Relaxed point defects in SrSbBiO6 (P312)

Each is one defect in a periodic cell, named by the atoms that it adds and removes. Nearby atoms may have rearranged, and its site needn't be the most stable one. Unless it was free, the lattice is the bulk crystal's, which may come from another functional.

O in place of one Sb atom (Bi8O49Sb7Sr8, charge +2, atomic moments summing to 2.6 μB), loosely relaxed in r2SCAN:
72
Lattice="0 0 -10.7522 -5.4343 -9.4124 0 -10.8685 0 0" pbc="T T T"
O -6.056 -4.659 -9.564
O -3.566 -2.957 -9.404
O -9.109 -2.789 -9.273
O -6.567 -1.485 -9.307
O -3.522 -0.214 -9.274
O -9.379 -6.542 -9.198
O -11.561 -4.735 -9.169
O -1.018 -1.639 -9.167
O -12.071 -7.483 -9.062
O -14.349 -9.359 -8.958
O -6.509 -7.56 -9.047
O -3.707 -5.719 -8.55
Bi -5.495 -3.064 -8.521
Sb -2.708 -1.697 -8.151
Bi -8.482 -8.041 -8.069
O -6.124 -6.682 -8.081
Bi -10.804 -3.103 -8.064
Sb -8.125 -1.551 -8.054
Sb -10.968 -6.204 -7.978
Bi -13.55 -7.924 -7.601
O -4.101 -5.069 -7.567
O -7.076 -6.571 -7.115
O -7.127 -3.03 -7.147
O -4.365 -2.006 -7.065
O -10.068 -4.773 -6.965
O -1.73 -2.945 -6.96
O -10.093 -7.655 -6.863
O -2.204 -0.151 -6.934
O -9.696 -1.792 -6.844
O -7.295 -0.227 -6.804
O -12.487 -6.313 -6.719
O -15.221 -7.612 -6.557
Sr -8.114 -4.559 -5.329
Sr -5.292 -0.235 -5.29
Sr -0.087 -0.082 -5.33
Sr -2.699 -4.559 -5.225
O -11.746 -7.712 -3.873
O -6.314 -7.564 -3.854
O -9.166 -6.389 -3.86
O -3.725 -6.375 -3.832
O -11.563 -4.819 -3.848
O -6.049 -4.741 -3.833
O -9.164 -2.925 -3.83
O -3.737 -2.775 -3.809
O -6.581 -1.78 -3.827
O -1.134 -1.77 -3.812
O -8.893 -0.116 -3.85
O -3.312 -0.022 -3.816
Bi -13.563 -7.881 -2.785
Sb -10.827 -6.323 -2.761
Bi -8.06 -7.792 -2.695
Sb -5.361 -6.233 -2.695
Bi -10.915 -3.167 -2.683
Sb -8.205 -1.603 -2.692
Bi -5.454 -3.1 -2.608
Sb -2.734 -1.51 -2.621
O -9.828 -7.575 -1.574
O -4.416 -7.58 -1.56
O -12.429 -6.555 -1.58
O -10.252 -4.813 -1.557
O -4.664 -4.746 -1.562
O -7.54 -0.103 -1.568
O -6.993 -6.387 -1.54
O -7.256 -2.935 -1.532
O -1.811 -2.905 -1.53
O -9.825 -1.771 -1.541
O -4.4 -1.61 -1.517
O -1.958 -0.036 -1.531
Sr -13.456 -4.768 -0.15
Sr -11.002 -9.178 -0.09
Sr -8.257 -4.733 -0.043
Sr -10.72 -0.043 -0.05

O in place of one Sb atom (Bi8O49Sb7Sr8, charge -2, atomic moments summing to 0.9 μB), loosely relaxed in r2SCAN:
72
Lattice="0 0 -10.7522 -5.4343 -9.4124 0 -10.8685 0 0" pbc="T T T"
Sr -10.896 -9.363 -10.719
Sr -13.513 -4.727 -10.713
Sr -10.831 -0.13 -10.727
O -6.344 -4.665 -9.439
O -6.311 -7.935 -9.252
O -9.122 -6.468 -9.266
O -11.375 -4.798 -9.254
O -3.721 -2.994 -9.256
O -9.172 -2.711 -9.288
O -14.306 -9.33 -9.167
O -1.175 -1.807 -9.221
O -6.543 -1.601 -9.223
O -11.704 -7.64 -9.127
O -3.531 -0.182 -9.148
O -14.363 -6.101 -9.008
Bi -5.602 -3.273 -8.269
Bi -7.974 -7.933 -8.213
Sb -10.711 -6.296 -8.072
Bi -10.854 -3.125 -8.067
Sb -2.815 -1.69 -8.063
Sb -8.17 -1.428 -8.09
Bi -13.602 -7.641 -8.027
O -5.615 -6.153 -7.18
O -12.872 -9.399 -6.951
O -9.988 -4.74 -7.002
O -1.81 -3.058 -6.968
O -7.308 -2.848 -7.005
O -9.844 -1.62 -6.96
O -9.636 -7.568 -6.933
O -4.449 -2.001 -6.938
O -2.114 -0.215 -6.913
O -12.233 -6.42 -6.835
O -6.887 -6.588 -6.664
O -5.332 -4.878 -6.62
O -14.875 -7.48 -6.361
Sr -5.478 -9.292 -5.47
Sr -2.856 -4.917 -5.53
Sr -5.386 -0.004 -5.536
Sr -8.049 -4.641 -5.433
O -11.846 -7.669 -3.871
O -9.236 -6.413 -3.878
O -11.631 -4.816 -3.923
O -9.105 -2.932 -3.916
O -3.668 -2.919 -3.868
O -6.519 -1.727 -3.882
O -1.084 -1.678 -3.901
O -3.409 -0.049 -3.876
O -6.357 -7.6 -3.773
O -6.133 -4.794 -3.769
O -8.901 -0.091 -3.84
O -3.805 -6.373 -3.724
Sb -10.9 -6.294 -2.778
Bi -10.905 -3.155 -2.815
Sb -8.164 -1.594 -2.754
Sb -2.723 -1.55 -2.752
Bi -13.617 -7.871 -2.698
Bi -8.157 -7.823 -2.702
Bi -5.424 -3.128 -2.694
Sb -5.443 -6.261 -2.591
O -10.238 -4.788 -1.655
O -9.948 -7.616 -1.609
O -12.497 -6.465 -1.589
O -7.222 -2.918 -1.605
O -1.771 -2.899 -1.63
O -9.797 -1.795 -1.627
O -4.362 -1.667 -1.606
O -7.486 -0.113 -1.586
O -2.032 -0.076 -1.594
O -4.495 -7.642 -1.505
O -7.121 -6.393 -1.53
O -4.724 -4.748 -1.519
Sr -8.294 -4.63 -0.005

Sr in place of one O atom (Bi8O47Sb8Sr9, charge +2), loosely relaxed in r2SCAN:
72
Lattice="0 0 -10.7522 -5.4343 -9.4124 0 -10.8685 0 0" pbc="T T T"
Sr -5.508 -6.06 -10.584
O -3.512 -3.025 -9.4
O -11.768 -7.377 -9.255
O -11.16 -4.653 -9.278
O -6.513 -1.546 -9.255
O -3.382 -0.088 -9.277
O -9.125 -2.64 -9.241
O -1.025 -1.709 -9.199
O -14.231 -9.287 -9.124
O -9.013 -6.354 -9.098
O -6.249 -7.575 -8.883
O -3.905 -6.292 -8.805
Bi -5.52 -3.284 -8.373
Sb -2.755 -1.689 -8.202
Sb -8.054 -1.441 -8.051
Bi -8.187 -7.959 -7.996
Bi -13.41 -7.751 -7.969
Sb -10.735 -6.157 -8.035
Bi -10.771 -3.01 -7.962
Sb -5.361 -6.544 -7.386
O -4.397 -1.97 -7.133
O -9.978 -7.64 -6.951
O -12.426 -6.205 -6.961
O -7.212 -2.856 -7.01
O -1.74 -2.94 -6.974
O -12.723 -9.403 -6.911
O -10.062 -4.693 -6.88
O -9.709 -1.572 -6.883
O -2.15 -0.229 -6.927
O -5.033 -4.835 -6.658
O -15.075 -7.793 -6.558
O -7.132 -6.711 -6.592
Sr -8.027 -4.587 -5.418
Sr -2.836 -4.551 -5.423
Sr -5.309 -0.242 -5.444
Sr -0.131 -0.097 -5.344
O -11.854 -7.795 -3.861
O -6.432 -7.556 -3.895
O -3.772 -6.494 -3.92
O -11.702 -4.864 -3.936
O -6.028 -4.671 -3.899
O -9.148 -2.989 -3.852
O -1.162 -1.73 -3.891
O -8.814 -9.394 -3.834
O -9.279 -6.321 -3.818
O -3.71 -2.761 -3.834
O -6.59 -1.727 -3.786
O -9.052 -0.208 -3.724
Sb -5.414 -6.222 -2.894
Bi -10.986 -3.203 -2.858
Sb -10.989 -6.361 -2.802
Bi -13.659 -7.964 -2.741
Bi -8.177 -7.738 -2.7
Bi -5.414 -3.069 -2.65
Sb -8.213 -1.679 -2.653
Sb -2.739 -1.453 -2.667
O -7.396 -9.373 -1.582
O -4.597 -7.553 -1.575
O -9.941 -7.549 -1.565
O -12.597 -6.569 -1.611
O -7.071 -6.234 -1.648
O -10.605 -4.829 -1.568
O -4.617 -4.78 -1.648
O -1.763 -2.786 -1.581
O -7.201 -3.01 -1.525
O -9.789 -2.066 -1.491
O -4.38 -1.603 -1.538
O -7.649 -0.161 -1.483
Sr -13.062 -4.61 -0.058
Sr -8.811 -4.433 -0.099
Sr -10.938 -9.313 -0.008
Sr -10.705 -0.325 -0.041

Sr in place of one O atom (Bi8O47Sb8Sr9, charge +4), loosely relaxed in r2SCAN:
72
Lattice="0 0 -10.7522 -5.4343 -9.4124 0 -10.8685 0 0" pbc="T T T"
Sr -5.503 -5.96 -10.678
O -11.681 -7.528 -9.262
O -1.124 -1.898 -9.269
O -6.527 -1.838 -9.256
O -14.239 -9.392 -9.204
O -11.265 -4.737 -9.25
O -9.162 -2.776 -9.225
O -3.377 -0.114 -9.208
O -9.01 -6.345 -9.135
O -3.739 -2.997 -9.108
O -6.238 -7.558 -9.018
O -3.851 -6.357 -8.94
Bi -13.377 -7.842 -8.076
Sb -10.729 -6.228 -8.064
Sb -2.661 -1.591 -8.075
Sb -8.163 -1.523 -8.098
Bi -8.133 -7.902 -8.036
Bi -10.827 -3.115 -7.956
Bi -5.414 -2.922 -7.86
Sb -5.296 -6.574 -7.551
O -12.407 -6.36 -6.979
O -4.928 -4.762 -6.957
O -7.267 -2.958 -6.961
O -7.268 -0.123 -7.025
O -1.888 -0.112 -7.001
O -9.871 -7.608 -6.922
O -10.122 -4.757 -6.87
O -1.764 -2.928 -6.906
O -9.748 -1.65 -6.905
O -4.256 -1.618 -6.83
O -7.031 -6.583 -6.718
O -15.022 -7.76 -6.635
Sr -2.734 -4.706 -5.361
Sr -10.872 -9.323 -5.289
Sr -8.187 -4.747 -5.311
Sr -10.888 -0.053 -5.288
O -3.817 -6.577 -3.953
O -6.008 -4.684 -4.038
O -6.533 -7.541 -3.942
O -11.671 -4.824 -3.884
O -3.637 -2.811 -3.882
O -1.127 -1.674 -3.89
O -8.868 -9.379 -3.824
O -11.935 -7.689 -3.774
O -9.365 -6.343 -3.766
O -9.125 -2.97 -3.842
O -6.564 -1.684 -3.823
O -8.999 -0.185 -3.692
Sb -5.465 -6.232 -2.969
Bi -10.959 -3.146 -2.836
Bi -5.388 -3.082 -2.771
Bi -8.231 -7.736 -2.668
Sb -11.041 -6.312 -2.687
Sb -2.739 -1.449 -2.718
Bi -13.707 -7.94 -2.637
Sb -8.166 -1.664 -2.647
O -4.613 -4.795 -1.766
O -7.105 -6.185 -1.698
O -7.468 -9.361 -1.567
O -4.694 -7.562 -1.588
O -7.141 -3.022 -1.582
O -1.724 -2.694 -1.566
O -4.359 -1.676 -1.58
O -9.978 -7.522 -1.489
O -12.674 -6.504 -1.525
O -10.667 -4.769 -1.494
O -9.734 -2.047 -1.469
O -7.598 -0.155 -1.456
Sr -8.764 -4.449 -0.193
Sr -13.099 -4.49 -0.076
Sr -10.845 -0.342 -0.097
Sr -5.44 -0.007 -0.058

Sr in place of one O atom (Bi8O47Sb8Sr9, charge +3, atomic moments summing to 0.8 μB), loosely relaxed in r2SCAN:
72
Lattice="0 0 -10.7522 -5.4343 -9.4124 0 -10.8685 0 0" pbc="T T T"
Sr -5.514 -6.055 -10.62
O -11.759 -7.404 -9.262
O -11.194 -4.666 -9.278
O -3.57 -3.026 -9.301
O -9.152 -2.648 -9.257
O -6.519 -1.608 -9.267
O -14.235 -9.296 -9.153
O -1.071 -1.76 -9.223
O -3.399 -0.099 -9.238
O -9.022 -6.351 -9.113
O -6.259 -7.574 -8.919
O -3.908 -6.302 -8.833
Bi -5.465 -3.152 -8.191
Sb -2.72 -1.637 -8.135
Sb -8.1 -1.447 -8.08
Bi -8.184 -7.934 -8.003
Bi -13.404 -7.765 -7.992
Sb -10.743 -6.167 -8.048
Bi -10.791 -3.035 -7.968
Sb -5.355 -6.565 -7.434
O -12.43 -6.233 -6.966
O -7.248 -2.894 -7.019
O -4.354 -1.851 -7.018
O -7.286 -0.028 -6.952
O -9.961 -7.62 -6.945
O -10.08 -4.702 -6.887
O -1.744 -2.925 -6.945
O -9.72 -1.592 -6.897
O -2.066 -0.173 -6.934
O -5.024 -4.809 -6.748
O -15.063 -7.778 -6.568
O -7.112 -6.668 -6.624
Sr -8.087 -4.646 -5.371
Sr -2.799 -4.587 -5.388
Sr -5.352 -0.119 -5.372
Sr -0.094 -0.099 -5.315
O -5.998 -4.677 -3.951
O -6.444 -7.556 -3.915
O -3.767 -6.514 -3.927
O -11.687 -4.863 -3.927
O -9.146 -2.986 -3.855
O -1.153 -1.728 -3.885
O -8.813 -9.397 -3.829
O -11.871 -7.777 -3.842
O -9.295 -6.341 -3.817
O -3.685 -2.779 -3.835
O -6.58 -1.723 -3.795
O -9.027 -0.21 -3.72
Sb -5.416 -6.226 -2.921
Bi -10.979 -3.198 -2.85
Sb -10.993 -6.359 -2.781
Bi -13.668 -7.967 -2.715
Bi -8.176 -7.743 -2.697
Bi -5.402 -3.076 -2.678
Sb -8.198 -1.687 -2.654
Sb -2.735 -1.457 -2.67
O -7.077 -6.217 -1.678
O -4.611 -4.789 -1.674
O -7.403 -9.374 -1.576
O -4.62 -7.561 -1.583
O -9.938 -7.547 -1.556
O -12.601 -6.575 -1.589
O -10.622 -4.826 -1.553
O -1.751 -2.773 -1.569
O -7.184 -3.027 -1.544
O -9.769 -2.077 -1.487
O -4.373 -1.623 -1.541
O -7.641 -0.17 -1.474
Sr -13.074 -4.61 -0.084
Sr -8.804 -4.432 -0.131
Sr -10.739 -0.348 -0.07
Sr -10.924 -9.321 -0.038

Sr in place of one Bi atom (Bi7O48Sb8Sr9, charge -3), relaxed in r2SCAN:
72
Lattice="0 0 -10.7522 -5.4343 -9.4124 0 -10.8685 0 0" pbc="T T T"
Sr -13.602 -4.789 -10.651
Sr -8.149 -4.711 -10.691
Sr -16.222 -9.387 -10.649
Sr -10.928 -9.358 -10.649
O -11.588 -7.526 -9.308
O -3.994 -6.276 -9.311
O -8.87 -0.325 -9.31
O -6.45 -7.62 -9.242
O -9.157 -6.345 -9.167
O -6.228 -4.757 -9.169
O -11.531 -4.727 -9.233
O -9.065 -3.021 -9.168
O -3.643 -2.925 -9.198
O -6.474 -1.773 -9.235
O -1.076 -1.697 -9.198
O -3.423 -0.09 -9.199
Bi -8.164 -7.825 -8.069
Sb -10.86 -6.257 -8.066
Sb -5.457 -6.28 -8.071
Bi -5.442 -3.161 -8.067
Bi -10.842 -3.14 -8.068
Sb -8.135 -1.589 -8.07
Sb -2.713 -1.571 -8.067
Sr -13.587 -7.846 -8.036
O -7.165 -6.345 -6.975
O -10.066 -4.745 -6.97
O -7.223 -3.034 -6.973
O -9.882 -7.617 -6.903
O -4.764 -4.758 -6.905
O -1.765 -2.903 -6.927
O -9.8 -1.758 -6.903
O -4.341 -1.727 -6.927
O -2.035 -0.081 -6.928
O -4.757 -7.564 -6.831
O -12.32 -6.233 -6.822
O -7.383 -0.338 -6.826
Sr -16.273 -9.382 -5.474
Sr -10.913 -9.408 -5.475
Sr -13.565 -4.749 -5.474
Sr -8.15 -4.707 -5.44
O -11.803 -7.632 -3.82
O -6.379 -7.62 -3.824
O -9.221 -6.42 -3.816
O -3.788 -6.41 -3.82
O -11.558 -4.785 -3.819
O -6.128 -4.78 -3.819
O -9.1 -2.923 -3.818
O -3.655 -2.919 -3.816
O -6.513 -1.718 -3.823
O -1.078 -1.71 -3.816
O -8.855 -0.081 -3.819
O -3.414 -0.083 -3.816
Bi -8.145 -7.853 -2.684
Bi -13.583 -7.846 -2.701
Sb -10.862 -6.279 -2.691
Sb -5.432 -6.273 -2.693
Bi -10.876 -3.138 -2.682
Bi -5.429 -3.133 -2.684
Sb -8.154 -1.574 -2.693
Sb -2.716 -1.571 -2.679
O -9.918 -7.624 -1.555
O -4.488 -7.627 -1.571
O -12.508 -6.421 -1.571
O -7.07 -6.417 -1.561
O -10.17 -4.787 -1.558
O -4.74 -4.783 -1.556
O -7.211 -2.921 -1.561
O -9.791 -1.717 -1.556
O -4.36 -1.701 -1.551
O -7.452 -0.079 -1.572
O -2.006 -0.083 -1.551
O -1.782 -2.929 -1.549

Sr in place of one Bi atom (Bi7O48Sb8Sr9, charge -2, atomic moments summing to 0.8 μB), loosely relaxed in r2SCAN:
72
Lattice="0 0 -10.7522 -5.4343 -9.4124 0 -10.8685 0 0" pbc="T T T"
Sr -16.249 -9.392 -10.683
Sr -10.912 -9.376 -10.683
Sr -13.586 -4.763 -10.685
Sr -8.151 -4.714 -10.725
O -11.59 -7.527 -9.282
O -3.992 -6.274 -9.287
O -8.863 -0.311 -9.307
O -6.445 -7.614 -9.23
O -9.164 -6.353 -9.169
O -6.218 -4.756 -9.175
O -11.532 -4.739 -9.221
O -9.078 -3.018 -9.189
O -3.641 -2.925 -9.199
O -6.477 -1.775 -9.242
O -1.076 -1.698 -9.201
O -3.422 -0.091 -9.198
Bi -8.166 -7.838 -8.066
Sb -5.486 -6.264 -8.06
Bi -5.432 -3.151 -8.07
Bi -10.852 -3.136 -8.07
Sb -8.14 -1.618 -8.094
Sb -2.71 -1.571 -8.067
Sr -13.59 -7.845 -8.041
Sb -10.838 -6.243 -8.05
O -7.166 -6.356 -6.959
O -10.075 -4.738 -6.954
O -7.221 -3.021 -6.972
O -9.884 -7.615 -6.901
O -4.772 -4.757 -6.905
O -1.765 -2.903 -6.926
O -9.792 -1.751 -6.922
O -4.341 -1.726 -6.927
O -7.383 -0.338 -6.855
O -2.034 -0.082 -6.927
O -4.747 -7.562 -6.842
O -12.327 -6.245 -6.83
Sr -16.285 -9.405 -5.443
Sr -10.888 -9.41 -5.44
Sr -13.574 -4.728 -5.442
Sr -8.15 -4.703 -5.405
O -11.803 -7.632 -3.822
O -6.376 -7.622 -3.825
O -9.222 -6.422 -3.817
O -3.787 -6.414 -3.822
O -11.559 -4.786 -3.82
O -6.123 -4.782 -3.82
O -9.103 -2.917 -3.822
O -3.66 -2.914 -3.818
O -6.514 -1.72 -3.826
O -1.081 -1.715 -3.818
O -8.849 -0.08 -3.826
O -3.409 -0.081 -3.818
Bi -8.143 -7.851 -2.685
Bi -13.581 -7.847 -2.7
Sb -10.862 -6.28 -2.691
Sb -5.429 -6.274 -2.693
Bi -10.875 -3.14 -2.684
Bi -5.431 -3.134 -2.684
Sb -8.154 -1.573 -2.694
Sb -2.717 -1.571 -2.68
O -9.915 -7.623 -1.553
O -4.483 -7.624 -1.565
O -12.504 -6.427 -1.564
O -7.066 -6.421 -1.559
O -10.174 -4.788 -1.556
O -4.739 -4.783 -1.554
O -7.211 -2.92 -1.561
O -9.792 -1.717 -1.557
O -7.454 -0.08 -1.569
O -1.78 -2.926 -1.549
O -4.36 -1.704 -1.55
O -2.011 -0.082 -1.549

Sr in place of one Sb atom (Bi8O48Sb7Sr9, charge -3), relaxed in r2SCAN:
72
Lattice="0 0 -10.7522 -5.4343 -9.4124 0 -10.8685 0 0" pbc="T T T"
Sr -5.439 -9.37 -10.678
Sr -8.114 -4.727 -10.678
Sr -2.755 -4.73 -10.679
Sr -5.436 -0.003 -10.689
O -6.696 -7.779 -9.45
O -6.106 -4.435 -9.451
O -14.368 -6.613 -9.448
O -11.73 -7.68 -9.173
O -9.26 -6.368 -9.186
O -11.564 -4.773 -9.207
O -9.109 -2.924 -9.209
O -3.605 -2.914 -9.19
O -1.069 -1.719 -9.209
O -6.508 -1.617 -9.175
O -8.875 -0.131 -9.191
O -3.501 -0.12 -9.175
Bi -13.558 -7.865 -8.067
Bi -8.181 -7.86 -8.065
Sb -10.871 -6.282 -8.064
Sr -5.433 -6.278 -8.066
Bi -10.872 -3.138 -8.066
Bi -5.435 -3.107 -8.067
Sb -8.148 -1.569 -8.067
Sb -2.724 -1.565 -8.067
O -10.007 -7.677 -6.955
O -4.365 -1.616 -6.959
O -7.369 -0.125 -6.958
O -12.482 -6.374 -6.942
O -10.181 -4.772 -6.92
O -7.267 -2.921 -6.946
O -1.764 -2.921 -6.924
O -9.801 -1.723 -6.924
O -1.996 -0.127 -6.943
O -15.048 -7.79 -6.687
O -7.367 -6.612 -6.684
O -4.759 -4.434 -6.684
Sr -5.434 -9.373 -5.453
Sr -8.119 -4.731 -5.454
Sr -2.754 -4.725 -5.454
Sr -5.435 -0.002 -5.442
O -11.812 -7.626 -3.821
O -6.369 -7.637 -3.807
O -9.233 -6.418 -3.816
O -3.79 -6.405 -3.808
O -11.565 -4.784 -3.821
O -6.147 -4.787 -3.806
O -9.097 -2.919 -3.823
O -3.659 -2.914 -3.817
O -6.512 -1.711 -3.821
O -1.077 -1.714 -3.824
O -8.846 -0.083 -3.818
O -3.414 -0.079 -3.822
Bi -13.589 -7.845 -2.691
Bi -8.15 -7.845 -2.689
Sb -10.869 -6.275 -2.689
Sb -5.435 -6.276 -2.691
Bi -10.869 -3.139 -2.689
Bi -5.436 -3.141 -2.69
Sb -8.155 -1.571 -2.69
Sb -2.715 -1.572 -2.69
O -9.926 -7.627 -1.558
O -4.502 -7.637 -1.576
O -12.504 -6.42 -1.562
O -7.08 -6.405 -1.573
O -10.173 -4.784 -1.556
O -4.723 -4.788 -1.575
O -7.212 -2.915 -1.563
O -1.774 -2.921 -1.556
O -9.794 -1.713 -1.557
O -4.358 -1.713 -1.558
O -7.456 -0.079 -1.557
O -2.023 -0.084 -1.562

Sr in place of one Sb atom (Bi8O48Sb7Sr9, charge -2, atomic moments summing to 0.8 μB), loosely relaxed in r2SCAN:
72
Lattice="0 0 -10.7522 -5.4343 -9.4124 0 -10.8685 0 0" pbc="T T T"
Sr -5.436 -9.39 -10.706
Sr -8.137 -4.724 -10.71
Sr -2.742 -4.704 -10.709
Sr -5.434 -0.011 -10.727
O -6.681 -7.763 -9.442
O -14.377 -6.606 -9.431
O -6.11 -4.442 -9.414
O -11.723 -7.673 -9.187
O -9.257 -6.37 -9.191
O -11.566 -4.773 -9.209
O -9.113 -2.925 -9.209
O -3.621 -2.919 -9.175
O -1.073 -1.723 -9.212
O -6.508 -1.633 -9.172
O -8.866 -0.127 -9.189
O -3.497 -0.13 -9.188
Bi -13.524 -7.881 -8.078
Bi -8.2 -7.873 -8.09
Sb -10.868 -6.268 -8.067
Sr -5.428 -6.279 -8.065
Bi -10.878 -3.138 -8.067
Sb -8.159 -1.582 -8.065
Sb -2.716 -1.569 -8.065
Bi -5.429 -3.079 -8.032
O -9.998 -7.669 -6.957
O -7.375 -0.129 -6.953
O -1.997 -0.112 -6.955
O -12.485 -6.387 -6.949
O -10.185 -4.77 -6.92
O -7.263 -2.921 -6.938
O -1.764 -2.916 -6.919
O -9.803 -1.724 -6.924
O -4.353 -1.608 -6.94
O -15.055 -7.794 -6.715
O -7.358 -6.605 -6.712
O -4.761 -4.454 -6.689
Sr -10.866 -9.406 -5.405
Sr -5.449 -9.401 -5.422
Sr -8.137 -4.716 -5.422
Sr -2.731 -4.719 -5.426
O -11.817 -7.62 -3.822
O -6.372 -7.634 -3.813
O -9.235 -6.422 -3.819
O -3.794 -6.407 -3.816
O -11.56 -4.783 -3.823
O -6.147 -4.788 -3.81
O -9.098 -2.915 -3.826
O -3.66 -2.914 -3.82
O -6.512 -1.712 -3.823
O -1.078 -1.719 -3.824
O -8.844 -0.081 -3.822
O -3.409 -0.079 -3.824
Bi -13.593 -7.841 -2.69
Bi -8.148 -7.844 -2.688
Sb -10.87 -6.273 -2.687
Sb -5.436 -6.276 -2.692
Bi -10.866 -3.14 -2.688
Bi -5.436 -3.144 -2.693
Sb -8.154 -1.57 -2.69
Sb -2.715 -1.572 -2.69
O -9.926 -7.626 -1.558
O -4.503 -7.634 -1.571
O -12.506 -6.42 -1.559
O -7.079 -6.407 -1.569
O -10.176 -4.784 -1.553
O -4.73 -4.788 -1.568
O -7.209 -2.912 -1.559
O -1.77 -2.916 -1.555
O -9.791 -1.716 -1.555
O -4.356 -1.72 -1.557
O -7.461 -0.076 -1.556
O -2.026 -0.084 -1.559

Bi in place of one O atom (Bi9O47Sb8Sr8, charge +1), loosely relaxed in r2SCAN:
72
Lattice="0 0 -10.7522 -5.4343 -9.4124 0 -10.8685 0 0" pbc="T T T"
Sr -10.919 -9.271 -10.711
Sr -13.216 -4.756 -10.669
Sr -10.747 -0.138 -10.742
Bi -6.166 -5.547 -10.46
O -11.601 -7.314 -9.326
O -4.425 -5.82 -9.254
O -3.386 -2.953 -9.293
O -3.304 -0.062 -9.305
O -9.026 -6.261 -9.164
O -11.193 -4.55 -9.235
O -6.428 -1.461 -9.194
O -8.833 -0.077 -9.225
O -6.317 -7.444 -9.143
O -11.76 -1.632 -9.12
O -8.937 -2.799 -9.014
Bi -5.403 -3.119 -8.254
Bi -13.483 -7.664 -8.195
Bi -8.197 -7.857 -8.086
Sb -2.625 -1.585 -8.147
Sb -10.741 -6.114 -8.023
Sb -7.999 -1.366 -8.004
Bi -10.695 -2.98 -7.874
Sb -5.367 -6.423 -7.528
O -12.764 -9.238 -6.975
O -9.921 -7.603 -6.963
O -12.362 -6.096 -6.973
O -4.249 -1.803 -7.048
O -2.019 -0.041 -6.974
O -7.185 -6.393 -6.878
O -9.964 -4.679 -6.867
O -1.637 -2.783 -6.841
O -7.034 -2.633 -6.835
O -9.617 -1.585 -6.775
O -4.887 -4.798 -6.67
O -15.352 -7.777 -6.626
Sr -2.735 -4.606 -5.462
Sr -5.445 -0.225 -5.503
Sr -7.964 -4.47 -5.423
Sr -0.1 -0.145 -5.348
O -11.65 -4.892 -3.956
O -11.835 -7.814 -3.899
O -6.448 -7.645 -3.89
O -3.759 -6.497 -3.85
O -9.231 -6.373 -3.824
O -9.187 -3.026 -3.788
O -6.626 -1.869 -3.755
O -1.218 -1.781 -3.842
O -3.484 -0.141 -3.822
O -6.079 -4.828 -3.74
O -3.736 -2.973 -3.724
O -9 -0.258 -3.732
Bi -8.218 -7.881 -2.751
Sb -10.966 -6.392 -2.829
Sb -5.395 -6.397 -2.795
Bi -11.029 -3.239 -2.807
Bi -13.609 -8.018 -2.742
Bi -5.477 -3.178 -2.585
Sb -8.243 -1.726 -2.603
Sb -2.804 -1.585 -2.622
O -4.527 -7.703 -1.586
O -9.949 -7.617 -1.608
O -12.565 -6.61 -1.628
O -10.603 -4.888 -1.591
O -2.042 -0.074 -1.58
O -6.999 -6.525 -1.544
O -7.272 -3.11 -1.469
O -1.837 -2.935 -1.544
O -4.439 -1.724 -1.474
O -7.561 -0.221 -1.506
O -4.794 -4.941 -1.382
O -9.844 -2.044 -1.442
Sr -9.064 -4.293 -0.004

Bi in place of one O atom (Bi9O47Sb8Sr8, charge +3), loosely relaxed in r2SCAN:
72
Lattice="0 0 -10.7522 -5.4343 -9.4124 0 -10.8685 0 0" pbc="T T T"
Sr -10.929 -9.315 -10.738
Bi -5.565 -6.062 -10.634
O -3.497 -3.003 -9.366
O -11.778 -7.351 -9.28
O -11.167 -4.615 -9.266
O -3.39 -0.081 -9.273
O -9.149 -2.6 -9.217
O -1.03 -1.676 -9.153
O -6.526 -1.522 -9.238
O -14.246 -9.293 -9.111
O -9.043 -6.335 -9.11
O -6.262 -7.551 -8.993
O -3.959 -6.301 -8.976
Bi -5.508 -3.254 -8.38
Sb -2.756 -1.662 -8.166
Bi -8.225 -7.935 -8.018
Bi -13.405 -7.761 -8.002
Sb -10.76 -6.131 -8.041
Sb -8.056 -1.44 -8.018
Bi -10.782 -2.985 -7.93
Sb -5.369 -6.516 -7.463
O -4.402 -1.935 -7.112
O -10.006 -7.612 -6.957
O -12.486 -6.177 -7.004
O -7.207 -2.865 -7
O -12.733 -9.382 -6.897
O -10.095 -4.687 -6.862
O -1.738 -2.891 -6.921
O -2.152 -0.167 -6.922
O -9.695 -1.576 -6.837
O -7.132 -6.656 -6.677
O -4.959 -4.842 -6.713
O -15.098 -7.769 -6.631
Sr -8.059 -4.571 -5.416
Sr -2.817 -4.544 -5.412
Sr -5.313 -0.214 -5.44
Sr -0.128 -0.097 -5.338
O -6.432 -7.569 -3.855
O -11.675 -4.875 -3.934
O -6.04 -4.658 -3.879
O -1.164 -1.746 -3.874
O -11.852 -7.794 -3.835
O -3.781 -6.518 -3.843
O -9.251 -6.354 -3.813
O -9.156 -2.953 -3.847
O -3.717 -2.805 -3.791
O -6.612 -1.681 -3.752
O -3.378 -0.021 -3.816
O -9.11 -0.16 -3.628
Sb -5.441 -6.209 -2.892
Sb -10.963 -6.357 -2.794
Bi -10.982 -3.214 -2.838
Bi -13.615 -7.958 -2.688
Bi -8.194 -7.786 -2.682
Bi -5.438 -3.035 -2.634
Sb -8.238 -1.67 -2.62
Sb -2.731 -1.487 -2.643
O -7.388 -9.394 -1.566
O -9.947 -7.57 -1.557
O -12.58 -6.548 -1.589
O -7.073 -6.241 -1.598
O -10.556 -4.842 -1.571
O -4.668 -4.798 -1.584
O -1.764 -2.822 -1.563
O -7.21 -3.002 -1.509
O -9.795 -2.082 -1.457
O -4.374 -1.613 -1.509
O -4.664 -7.443 -1.389
O -7.672 -0.157 -1.426
Sr -13.089 -4.616 -0.002
Sr -8.811 -4.391 -0.05
Sr -10.704 -0.347 0
